Relaxed structures: β-Al0.25In0.25Ga1.5O3/β-Al0.75In0.5Ga0.75O3 on β-Al0.75In0.5Ga0.75O3(001)

Each layer is strained to the substrate's lattice, and an alloy is one ordered cell. In a superlattice, the layers' middles were held while the interfaces relaxed.

Bulk beta-Al0.25In0.25Ga1.5O3, strained in its (001) plane (Al0.25In0.25Ga1.5O3), relaxed in r2SCAN:
{"group": "Pm", "cell": {"a": 5.831, "b": 3.084, "c": 12.45, "beta": 103.43}, "sites": [["Al", "1b", 0.3168, 0.5, 0.1582], ["Ga", "1a", 0.2206, 0, 0.9218], ["Ga", "1a", 0.6741, 0, 0.3346], ["Ga", "1a", 0.8028, 0, 0.095], ["Ga", "1b", 0.1925, 0.5, 0.3968], ["Ga", "1b", 0.7038, 0.5, 0.8514], ["Ga", "1b", 0.7814, 0.5, 0.5807], ["In", "1a", 0.3157, 0, 0.6584], ["O", "1a", 0.1208, 0, 0.162], ["O", "1a", 0.2415, 0, 0.4802], ["O", "1a", 0.4524, 0, 0.8396], ["O", "1a", 0.5576, 0, 0.1708], ["O", "1a", 0.7269, 0, 0.4961], ["O", "1a", 0.906, 0, 0.8493], ["O", "1b", 0.0804, 0.5, 0.6631], ["O", "1b", 0.2657, 0.5, 0.0057], ["O", "1b", 0.4254, 0.5, 0.316], ["O", "1b", 0.585, 0.5, 0.6793], ["O", "1b", 0.7536, 0.5, 0.0113], ["O", "1b", 0.8769, 0.5, 0.3298]]}

A superlattice of the two layers (10 Al, 22 Ga, 8 In and 60 O atoms), relaxed in r2SCAN:
100
Lattice="12.45 0 0 0 3.084 0 5.8205 0 28.4804" pbc="T T T"
O 8.273 1.542 0.526
O 1.785 0 0.657
Ga 11.145 0 1.184
Ga 4.691 1.542 1.16
O 5.689 0 1.372
O 12.12 1.542 1.492
In 7.793 0 1.831
Al 1.502 1.542 1.766
O 3.334 1.542 2.42
O 9.86 0 2.573
O 1.357 0 3.152
O 7.669 1.542 3.336
Ga 3.23 0 3.822
Ga 9.67 1.542 3.99
O 5.186 0 4.111
O 11.576 1.542 4.29
Ga 6.171 1.542 4.432
Ga 12.545 0 4.553
O 2.918 1.542 4.973
O 9.347 0 5.138
O 6.792 1.542 6.127
O 12.948 0 6.356
Ga 3.325 1.542 6.763
Ga 9.823 0 6.922
O 4.297 0 7.041
O 10.807 1.542 7.178
In 6.415 0 7.461
Al 12.636 1.542 7.467
O 2.004 1.542 8.084
O 8.486 0 8.237
O 12.467 0 8.833
O 6.311 1.542 8.988
Ga 14.348 0 9.494
Ga 8.293 1.542 9.662
O 3.837 0 9.793
O 10.216 1.542 9.944
Ga 4.823 1.542 10.109
Ga 11.18 0 10.205
O 14.039 1.542 10.641
O 7.966 0 10.803
O 5.415 1.542 11.821
O 11.563 0 11.999
Ga 14.488 1.542 12.404
Ga 8.433 0 12.596
O 2.982 0 12.771
O 9.415 1.542 12.8
Al 11.229 1.542 13.085
In 5.119 0 13.176
O 13.094 1.542 13.634
O 7.157 0 13.961
O 11.017 0 14.446
O 5.119 1.542 14.729
In 13.082 0 15.159
Al 6.96 1.542 15.387
O 15.182 0 15.572
O 8.79 1.542 15.579
Ga 9.762 0 15.848
Ga 3.688 1.542 15.897
O 6.701 0 16.504
O 12.627 1.542 16.472
O 4.226 1.542 17.609
O 10.124 0 17.659
Ga 13.18 1.542 18.183
Al 7.099 0 18.26
O 14.147 0 18.499
O 7.981 1.542 18.472
Al 9.822 1.542 18.748
In 16.282 0 18.935
O 11.731 1.542 19.333
O 5.897 0 19.624
O 9.661 0 20.124
O 16.268 1.542 20.47
In 11.727 0 20.854
Al 5.677 1.542 21.081
O 13.85 0 21.277
O 7.491 1.542 21.303
Ga 8.45 0 21.566
Ga 14.81 1.542 21.615
O 5.417 0 22.207
O 11.31 1.542 22.184
O 15.361 1.542 23.324
O 8.827 0 23.377
Ga 11.88 1.542 23.895
Al 5.802 0 23.968
O 12.851 0 24.203
O 6.681 1.542 24.197
Al 8.527 1.542 24.478
In 14.975 0 24.646
O 10.44 1.542 25.063
O 17.058 0 25.338
O 8.362 0 25.847
O 14.976 1.542 26.163
In 10.425 0 26.596
Al 16.857 1.542 26.749
O 12.556 0 26.972
O 6.218 1.542 27.058
Ga 7.189 0 27.326
Ga 13.518 1.542 27.308
O 16.57 0 27.853
O 9.956 1.542 27.913
